Relaxed structures from a DFT study of randomly placed Al vacancies in Al2Lu (Fd-3m); 5.9 per 100 lattice sites, or 9% of the Al sites

They can include metastable forms, forms that only their symmetry keeps from distorting, and reference structures, such as a clean host or a free molecule. Many lattices were held, and may come from another functional. Learned potentials proposed many of the starting structures, and made any amorphous part.

A periodic cell (124 Al and 68 Lu atoms), relaxed in PBEsol with the lattice free:
192
Lattice="3.7749 -11.4752 7.6839 -11.5192 -7.7028 -3.8236 7.6284 -7.6044 -15.3382" pbc="T T T"
Lu -1.973 -13.452 -17.243
Al -2.933 -16.277 -16.297
Al -4.856 -14.367 -16.278
Al 0.911 -12.454 -16.277
Lu 3.757 -11.419 -15.358
Lu -0.098 -15.318 -15.332
Al 0.886 -18.186 -14.356
Al 2.791 -16.215 -14.414
Al -2.948 -14.353 -14.363
Al -1.049 -12.383 -14.43
Al 0.83 -10.451 -14.398
Al -1.03 -20.109 -14.342
Lu -1.99 -17.23 -13.407
Lu -5.801 -13.381 -13.367
Lu 1.831 -13.351 -13.389
Lu 5.678 -9.521 -13.422
Al 2.815 -18.202 -12.457
Al 0.887 -16.262 -12.456
Al -1.025 -14.326 -12.472
Al 6.632 -14.342 -12.482
Al -2.954 -12.414 -12.454
Al 4.699 -12.378 -12.473
Al 2.735 -10.447 -12.465
Al -1.021 -22.018 -12.407
Al -2.956 -20.11 -12.436
Lu -0.082 -19.142 -11.48
Lu -3.898 -15.31 -11.485
Lu 3.755 -15.285 -11.522
Lu -0.079 -11.477 -11.504
Lu 7.604 -11.447 -11.494
Lu 3.809 -7.615 -11.493
Lu -7.631 -11.473 -11.363
Al 4.712 -18.186 -10.562
Al -0.926 -8.577 -10.572
Al -1.08 -23.928 -10.496
Al 0.915 -22.038 -10.452
Al 2.786 -20.13 -10.473
Al -2.953 -18.188 -10.529
Al -1.026 -16.268 -10.535
Al 6.628 -16.235 -10.545
Al 0.886 -14.331 -10.547
Al 8.557 -14.323 -10.529
Al -4.827 -12.428 -10.5
Al 2.808 -12.401 -10.549
Al -2.912 -10.504 -10.524
Al 4.722 -10.48 -10.542
Al 6.655 -8.567 -10.535
Lu 1.837 -17.211 -9.579
Lu -1.973 -13.382 -9.579
Lu 5.68 -13.366 -9.59
Lu 1.877 -9.499 -9.559
Lu -2 -21.062 -9.546
Lu 5.653 -21.02 -9.55
Lu 9.49 -17.168 -9.538
Lu -5.756 -9.527 -9.528
Al 0.883 -20.143 -8.567
Al 8.503 -20.049 -8.6
Al -1.026 -18.196 -8.611
Al 6.615 -18.144 -8.62
Al -2.94 -16.272 -8.613
Al 4.706 -16.241 -8.638
Al -4.847 -14.355 -8.602
Al 2.804 -14.321 -8.638
Al 0.898 -12.405 -8.631
Al -1.007 -10.5 -8.624
Al 6.646 -10.484 -8.619
Al -2.925 -8.58 -8.622
Al 4.727 -8.533 -8.623
Al 2.803 -6.514 -8.639
Al -6.733 -12.386 -8.533
Al -8.627 -10.496 -8.534
Lu -3.933 -19.154 -7.677
Lu 3.73 -19.082 -7.674
Lu -0.071 -15.296 -7.67
Lu 3.775 -11.441 -7.674
Lu -0.034 -7.654 -7.665
Lu -0.173 -22.989 -7.619
Lu 7.582 -15.275 -7.641
Lu -3.854 -11.483 -7.648
Al 6.55 -20.037 -6.653
Al 0.862 -18.172 -6.696
Al 8.523 -18.135 -6.685
Al -4.849 -16.278 -6.695
Al 2.783 -16.242 -6.721
Al -2.931 -14.351 -6.695
Al 4.713 -14.318 -6.725
Al -1.013 -12.418 -6.707
Al 6.649 -12.418 -6.691
Al 0.915 -10.489 -6.711
Al -4.943 -8.649 -6.658
Al 2.832 -8.542 -6.716
Al -2.909 -6.718 -6.701
Al 4.758 -6.628 -6.663
Al -3.042 -22.011 -6.604
Al -1.136 -20.08 -6.639
Lu 5.656 -17.161 -5.771
Lu 1.851 -13.357 -5.769
Lu 1.745 -21.03 -5.707
Lu -1.981 -17.187 -5.733
Lu -5.791 -13.427 -5.711
Lu -9.644 -9.609 -5.738
Lu -1.978 -9.561 -5.744
Lu 5.703 -9.523 -5.747
Lu 1.902 -5.709 -5.715
Al -4.798 -18.259 -4.807
Al 2.833 -18.206 -4.805
Al -6.735 -16.32 -4.763
Al 0.881 -16.269 -4.777
Al -1.009 -14.332 -4.793
Al -2.945 -12.421 -4.789
Al 4.725 -12.406 -4.802
Al -4.953 -10.514 -4.809
Al 2.835 -10.483 -4.795
Al 0.922 -8.579 -4.786
Al -0.995 -6.672 -4.782
Al -2.927 -4.736 -4.837
Al -1.111 -21.937 -4.724
Al 8.495 -16.222 -4.707
Al 6.606 -14.367 -4.74
Lu 3.703 -15.282 -3.905
Lu -0.026 -3.793 -3.855
Lu -0.047 -19.109 -3.802
Lu -3.881 -15.331 -3.84
Lu -0.037 -11.456 -3.839
Lu -3.822 -7.666 -3.837
Lu 3.807 -7.608 -3.806
Lu -7.748 -11.603 -3.744
Al -4.818 -20.115 -2.895
Al -2.931 -18.182 -2.865
Al 4.74 -18.056 -2.861
Al 0.904 -14.328 -2.891
Al -4.829 -12.472 -2.855
Al 2.824 -12.416 -2.89
Al -2.931 -10.525 -2.884
Al 4.753 -10.501 -2.881
Al -8.611 -8.703 -2.912
Al -0.99 -8.611 -2.865
Al -6.672 -6.808 -2.856
Al 0.951 -6.668 -2.867
Al -4.799 -4.814 -2.869
Al -1.059 -16.242 -2.829
Al -6.724 -14.411 -2.828
Al 2.898 -4.713 -2.824
Lu -1.925 -13.355 -1.955
Lu -5.791 -17.236 -1.926
Lu 1.835 -17.206 -1.927
Lu 5.661 -13.368 -1.932
Lu -5.79 -9.655 -1.903
Lu 1.896 -9.561 -1.905
Lu -1.908 -5.73 -1.927
Al 2.888 -14.399 -0.988
Al 0.943 -12.445 -0.963
Al -2.954 -8.593 -0.96
Al -0.99 -2.86 -1
Al -1.075 -18.105 -0.919
Al -4.702 -14.426 -0.904
Al -6.717 -12.516 -0.914
Al -8.67 -10.598 -0.932
Al -0.993 -10.535 -0.918
Al 2.838 -6.722 -0.908
Al 0.925 -4.788 -0.94
Lu 3.826 -11.512 -0.056
Lu -3.951 -19.084 -0.047
Lu -7.658 -15.328 0.049
Lu 0.054 -15.328 -0.049
Lu -3.871 -11.503 0.003
Lu -0.053 -7.663 0.007
Lu -0.005 -0.018 -0.011
Al -6.792 -18.195 0.932
Al 2.862 -16.274 0.926
Al 4.779 -14.389 0.942
Al -2.962 -6.701 0.918
Al -4.715 -16.251 0.975
Al -1.036 -12.587 0.979
Al 0.949 -10.573 1.006
Al 2.866 -8.688 1.026
Al -1 -4.787 0.96
Al 0.926 -2.888 0.967
Lu 1.876 -13.421 1.883
Lu -1.933 -9.636 1.926
Lu -1.964 -17.301 1.987
Lu -5.78 -13.45 1.981
Lu 1.886 -5.787 1.951
Al 4.694 -12.368 2.837
Al -4.814 -18.291 2.888
Al -6.728 -16.34 2.905
Al -2.88 -12.609 2.858
Al 0.975 -8.686 2.903
Lu -3.923 -15.416 3.883
Lu -0.081 -11.496 3.864
Al 2.803 -12.372 4.745
Al 0.837 -14.339 4.752

A periodic cell (124 Al and 68 Lu atoms), relaxed in PBEsol with the lattice free:
192
Lattice="7.7226 -11.5367 3.798 -15.273 -3.7327 3.7923 0.0202 -7.732 -15.3552" pbc="T T T"
Lu -1.86 -9.522 -13.434
Al -2.75 -12.452 -12.575
Al -4.725 -10.546 -12.51
Al 1.069 -8.608 -12.481
Al -0.864 -6.652 -12.477
Lu 3.821 -15.384 -11.559
Lu -7.614 -11.507 -11.557
Lu 0.055 -11.522 -11.531
Lu -3.777 -7.672 -11.528
Al 4.934 -18.21 -10.59
Al 0.958 -14.469 -10.584
Al -6.615 -14.404 -10.636
Al -4.695 -12.476 -10.625
Al 2.893 -12.514 -10.619
Al -10.531 -10.569 -10.584
Al -2.791 -10.527 -10.601
Al -8.592 -8.613 -10.618
Al -0.84 -8.573 -10.586
Lu -5.63 -17.259 -9.696
Lu -1.844 -13.402 -9.656
Lu 2.043 -17.306 -9.637
Lu -9.466 -13.422 -9.634
Lu 1.979 -9.657 -9.624
Lu -5.692 -9.592 -9.633
Lu -1.91 -5.756 -9.618
Al -0.843 -18.191 -8.766
Al -2.733 -16.298 -8.755
Al -12.364 -14.293 -8.782
Al 1.071 -20.168 -8.706
Al -6.631 -20.124 -8.652
Al -10.443 -16.268 -8.708
Al 4.907 -16.314 -8.729
Al -4.699 -14.385 -8.694
Al 2.933 -14.413 -8.68
Al -6.624 -12.465 -8.692
Al 1.021 -12.493 -8.676
Al -0.899 -10.557 -8.674
Al -8.552 -10.523 -8.683
Al -10.468 -8.592 -8.675
Al -2.821 -8.641 -8.671
Al -4.751 -6.72 -8.666
Al -8.543 -18.253 -8.641
Lu -7.514 -22.947 -7.702
Lu -3.737 -19.196 -7.738
Lu -7.564 -15.349 -7.738
Lu 0.098 -15.346 -7.682
Lu -11.365 -11.47 -7.711
Lu -3.764 -11.511 -7.729
Lu 3.892 -11.544 -7.706
Lu 0.029 -7.716 -7.676
Lu -7.607 -7.643 -7.701
Al -6.638 -18.24 -6.768
Al 1.05 -18.23 -6.768
Al -4.685 -16.32 -6.81
Al 2.977 -16.339 -6.787
Al -2.775 -14.396 -6.756
Al 4.85 -14.417 -6.763
Al -10.451 -14.346 -6.789
Al -0.892 -12.478 -6.762
Al -8.535 -12.446 -6.775
Al -6.643 -10.538 -6.762
Al -12.424 -8.621 -6.768
Al 1.017 -10.576 -6.742
Al 2.925 -8.681 -6.726
Al -4.743 -8.637 -6.75
Al -2.847 -6.737 -6.743
Al -0.947 -4.835 -6.742
Lu -5.584 -21.033 -5.826
Lu -1.815 -17.265 -5.842
Lu -9.487 -17.177 -5.824
Lu -5.665 -13.414 -5.81
Lu 1.993 -13.438 -5.829
Lu -9.526 -9.558 -5.798
Lu -1.87 -9.605 -5.79
Lu -5.71 -5.79 -5.763
Al -4.67 -18.195 -4.87
Al -6.592 -16.268 -4.862
Al -8.522 -14.345 -4.853
Al -12.414 -10.516 -4.895
Al -14.312 -8.615 -4.899
Al 1.065 -16.279 -4.808
Al -0.824 -14.375 -4.801
Al 6.765 -14.442 -4.841
Al -2.802 -12.465 -4.848
Al 4.846 -12.512 -4.833
Al -10.441 -12.425 -4.846
Al 2.952 -10.582 -4.802
Al -4.73 -10.544 -4.834
Al 1.009 -8.659 -4.814
Al -6.66 -8.619 -4.82
Al -8.586 -6.689 -4.817
Al -0.924 -6.75 -4.824
Al -2.868 -4.83 -4.821
Lu -7.542 -19.087 -3.901
Lu 3.933 -15.405 -3.904
Lu -3.717 -15.333 -3.89
Lu -7.579 -11.477 -3.878
Lu 0.06 -11.491 -3.885
Lu -3.799 -7.688 -3.854
Lu -11.441 -7.634 -3.87
Lu -0.014 -3.905 -3.919
Al -2.759 -18.208 -2.948
Al -8.508 -16.252 -2.947
Al -0.816 -16.263 -2.913
Al -6.612 -14.339 -2.917
Al 2.891 -12.555 -2.929
Al -4.703 -12.455 -2.921
Al -10.457 -10.51 -2.918
Al -2.805 -10.549 -2.919
Al -8.595 -8.594 -2.886
Al -0.907 -8.618 -2.886
Al -6.675 -6.69 -2.896
Al 1.053 -6.686 -2.922
Al -4.735 -4.794 -2.869
Al -2.751 -2.852 -2.885
Al 4.895 -10.624 -2.843
Lu -5.641 -17.248 -1.991
Lu 5.768 -13.556 -2.019
Lu -9.472 -13.388 -1.956
Lu -1.856 -13.423 -1.962
Lu -13.354 -9.555 -2.029
Lu -5.696 -9.569 -1.979
Lu -1.879 -5.788 -2.003
Lu 1.976 -9.614 -1.945
Lu -9.564 -5.705 -1.941
Al -2.787 -16.307 -1.009
Al -4.698 -14.381 -1.013
Al 2.924 -14.434 -1.03
Al 1.023 -12.53 -1.048
Al -6.598 -12.395 -0.954
Al -0.888 -10.557 -1.002
Al -10.555 -8.6 -0.953
Al -12.46 -6.69 -0.95
Al 2.914 -6.68 -1.024
Al -6.68 -4.76 -0.98
Al 0.889 -4.768 -0.973
Al -8.508 -10.511 -0.933
Al -2.88 -8.647 -0.938
Al -4.777 -6.744 -0.927
Lu -7.552 -15.314 -0.072
Lu -3.7 -11.557 -0.067
Lu -11.377 -11.479 -0.052
Lu 0.08 -15.359 -0.015
Lu 3.881 -11.544 -0.028
Lu 0.018 -7.697 -0.028
Lu -7.71 -7.578 -0.05
Lu -3.818 -3.814 -0.03
Al -6.589 -18.211 0.846
Al -4.722 -16.298 0.933
Al -2.793 -14.387 0.914
Al -0.885 -12.471 0.912
Al 1.038 -10.582 0.9
Al 2.878 -8.617 0.932
Al -10.57 -6.711 0.943
Al -2.814 -6.666 0.903
Al -6.668 -2.834 0.939
Al 0.879 -2.843 0.919
Al -8.471 -12.429 0.977
Al -8.636 -4.758 0.951
Lu -1.848 -9.589 1.839
Lu -5.639 -13.413 1.875
Lu 2.022 -13.448 1.859
Lu -9.479 -9.562 1.904
Lu 5.764 -9.579 1.934
Lu -13.422 -5.657 1.871
Lu -5.706 -5.683 1.879
Lu 1.944 -5.731 1.864
Al -4.763 -10.5 2.704
Al -6.609 -8.617 2.701
Al -6.761 -16.247 2.842
Al -0.881 -14.381 2.831
Al -2.797 -12.459 2.836
Al 5.009 -12.506 2.788
Al 2.963 -10.572 2.822
Al -8.588 -6.658 2.848
Al -0.922 -6.697 2.838
Al -10.408 -12.452 2.854
Al 0.946 -8.648 2.882
Al -10.565 -4.746 2.901
Lu -3.795 -15.34 3.8
Lu -7.587 -11.466 3.849
Lu 0.09 -11.535 3.763
Lu -11.455 -7.611 3.796
Lu -3.797 -7.608 3.786
Al -6.746 -14.373 4.71
Al -4.734 -12.421 4.747
Al 3.006 -12.444 4.726
Al -10.468 -10.467 4.741
Al -2.785 -10.479 4.708
Al -8.524 -8.595 4.743
Lu -1.825 -13.388 5.686
Al -4.723 -14.372 6.666

A periodic cell (124 Al and 68 Lu atoms), relaxed in PBEsol with the lattice free:
192
Lattice="0.0253 15.321 0.0329 3.8003 -3.8568 -15.328 -15.3261 -3.8637 -3.8615" pbc="T T T"
Lu -11.476 -0.052 -19.157
Al -8.58 -1.017 -18.277
Al -8.643 6.7 -18.288
Al -10.55 -2.93 -18.22
Al -10.551 4.732 -18.222
Lu -9.583 1.865 -17.264
Lu -5.78 5.687 -17.32
Lu -9.622 -5.785 -17.247
Lu -5.75 -1.965 -17.218
Al -6.737 -4.829 -16.3
Al -8.637 -2.919 -16.309
Al -0.987 -2.897 -16.265
Al -10.529 -1 -16.333
Al -2.86 -0.958 -16.272
Al -4.794 0.924 -16.294
Al -6.723 2.81 -16.334
Al -8.621 4.753 -16.333
Al -0.974 4.772 -16.306
Al -10.544 6.648 -16.301
Al -2.952 6.646 -16.226
Al -4.842 8.526 -16.24
Lu -11.495 -3.889 -15.358
Lu -3.841 3.777 -15.385
Lu -7.701 7.622 -15.361
Lu -3.864 -3.872 -15.304
Lu -7.669 -0.058 -15.347
Lu -0.006 -0.025 -15.318
Lu -11.5 3.771 -15.341
Lu -0.038 7.637 -15.311
Lu 3.789 11.45 -15.276
Al -8.645 -4.83 -14.391
Al -6.722 -2.916 -14.373
Al -12.517 -1.075 -14.408
Al 2.85 -0.963 -14.37
Al -10.561 0.885 -14.387
Al -8.607 2.821 -14.376
Al -0.983 2.855 -14.359
Al -6.659 4.788 -14.42
Al 0.947 4.764 -14.378
Al -12.45 6.638 -14.365
Al 2.865 6.676 -14.357
Al -10.536 8.564 -14.366
Al 0.918 -2.872 -14.331
Al -4.82 -0.981 -14.348
Al -2.885 0.975 -14.292
Al -2.942 8.539 -14.324
Al -0.987 10.497 -14.328
Lu -9.623 -1.983 -13.475
Lu 1.906 1.92 -13.454
Lu -1.946 -1.919 -13.386
Lu -5.78 1.876 -13.442
Lu -9.558 5.689 -13.437
Lu -1.888 5.726 -13.406
Lu 1.9 9.549 -13.374
Lu -5.759 9.566 -13.385
Al -10.553 -4.839 -12.478
Al -12.521 -2.961 -12.498
Al -10.542 2.815 -12.467
Al -4.727 4.728 -12.524
Al -6.621 6.66 -12.516
Al -8.602 8.568 -12.463
Al -4.809 -2.903 -12.439
Al 2.839 -2.883 -12.441
Al -6.771 -1.014 -12.406
Al 0.937 -0.898 -12.397
Al -8.649 0.863 -12.422
Al -0.98 1.009 -12.374
Al -12.459 4.703 -12.445
Al 2.867 4.763 -12.448
Al 0.952 6.675 -12.44
Al -0.964 8.591 -12.422
Al -2.872 10.507 -12.403
Lu -7.675 -3.886 -11.506
Lu -3.865 -0.059 -11.458
Lu -11.518 -0.05 -11.541
Lu -7.654 3.763 -11.516
Lu 0.016 3.833 -11.487
Lu -11.464 7.592 -11.528
Lu -3.807 7.622 -11.457
Lu 0.005 11.483 -11.443
Al -10.506 -2.85 -10.592
Al -4.784 2.814 -10.6
Al -10.528 4.745 -10.562
Al -2.859 4.694 -10.576
Al -8.588 6.65 -10.583
Al -12.426 -4.866 -10.502
Al -2.869 -2.882 -10.516
Al -0.923 -0.924 -10.489
Al -6.766 0.868 -10.514
Al -12.455 2.77 -10.485
Al -0.951 6.664 -10.517
Al -6.692 8.579 -10.542
Al 0.957 8.588 -10.508
Al -4.797 10.51 -10.488
Lu -13.415 -2.007 -9.608
Lu -9.579 1.927 -9.568
Lu -13.414 5.646 -9.598
Lu -5.74 5.711 -9.611
Lu 1.914 5.699 -9.561
Lu -9.544 9.565 -9.629
Lu -5.733 -1.959 -9.541
Lu 1.913 -1.977 -9.538
Lu -1.952 1.887 -9.501
Lu -1.906 9.545 -9.549
Al -10.54 -0.9 -8.689
Al -10.575 6.722 -8.669
Al -8.628 -2.844 -8.635
Al -2.881 -0.971 -8.568
Al -4.82 0.904 -8.581
Al -6.713 2.842 -8.624
Al 0.919 2.786 -8.635
Al -8.631 4.78 -8.633
Al -0.939 4.755 -8.592
Al -2.872 6.65 -8.628
Al -4.787 8.582 -8.612
Al -6.764 10.496 -8.558
Al 0.964 10.497 -8.576
Al -0.926 12.427 -8.544
Lu -11.482 -3.798 -7.713
Lu -3.852 3.802 -7.699
Lu -11.509 3.862 -7.689
Lu -7.661 7.609 -7.703
Lu -7.683 -0.018 -7.638
Lu -0.019 -0.042 -7.612
Lu -0.002 7.624 -7.638
Lu -3.83 11.443 -7.646
Al -12.438 -0.983 -6.754
Al -12.472 6.729 -6.784
Al -10.538 8.659 -6.799
Al -14.304 -2.933 -6.67
Al -10.591 1.002 -6.714
Al -8.672 2.88 -6.663
Al -14.409 4.709 -6.705
Al 0.999 4.729 -6.667
Al -6.699 4.764 -6.722
Al -4.781 6.666 -6.716
Al -2.87 8.585 -6.695
Al -0.946 10.483 -6.653
Al -6.739 -2.951 -6.649
Al -4.808 -1.058 -6.638
Al -2.902 0.974 -6.625
Al -1.008 2.855 -6.634
Al 1.028 12.402 -6.602
Lu -9.559 -1.874 -5.774
Lu -1.897 5.722 -5.772
Lu -9.548 5.777 -5.785
Lu -13.404 9.528 -5.755
Lu -1.89 -1.922 -5.732
Lu -13.398 1.852 -5.75
Lu -5.789 1.875 -5.742
Lu -5.741 9.514 -5.745
Al -8.629 8.66 -4.877
Al -10.529 10.583 -4.865
Al -14.297 -1.043 -4.794
Al -6.693 -0.996 -4.762
Al 0.976 -1.002 -4.766
Al -8.664 0.972 -4.782
Al -12.384 4.747 -4.843
Al -4.724 4.714 -4.814
Al -14.342 6.655 -4.804
Al -6.677 6.672 -4.799
Al -2.925 10.555 -4.777
Al -0.965 0.966 -4.741
Al 0.949 6.626 -4.715
Al -0.979 8.547 -4.721
Lu -11.487 7.641 -3.88
Lu -11.486 -0.012 -3.841
Lu -3.834 -0.002 -3.791
Lu -7.599 3.827 -3.831
Lu 0.037 3.789 -3.818
Lu -3.858 7.65 -3.848
Lu -7.701 11.481 -3.773
Lu -0.055 11.451 -3.793
Al -10.489 4.724 -2.954
Al -8.619 -0.979 -2.85
Al -0.961 -0.962 -2.855
Al -6.701 0.952 -2.852
Al -4.702 2.864 -2.898
Al -2.79 4.78 -2.926
Al -8.61 6.706 -2.917
Al -6.701 8.608 -2.893
Al -4.827 10.577 -2.889
Al -10.571 12.462 -2.92
Al -2.928 12.461 -2.888
Lu -1.868 1.91 -1.866
Lu -5.707 5.745 -1.916
Lu -1.927 9.592 -1.886
Lu -5.745 13.415 -1.844
Al -0.907 4.814 -0.996
Al -2.823 6.7 -1.011
Al -0.966 12.436 -0.945
Al -2.859 14.368 -0.906
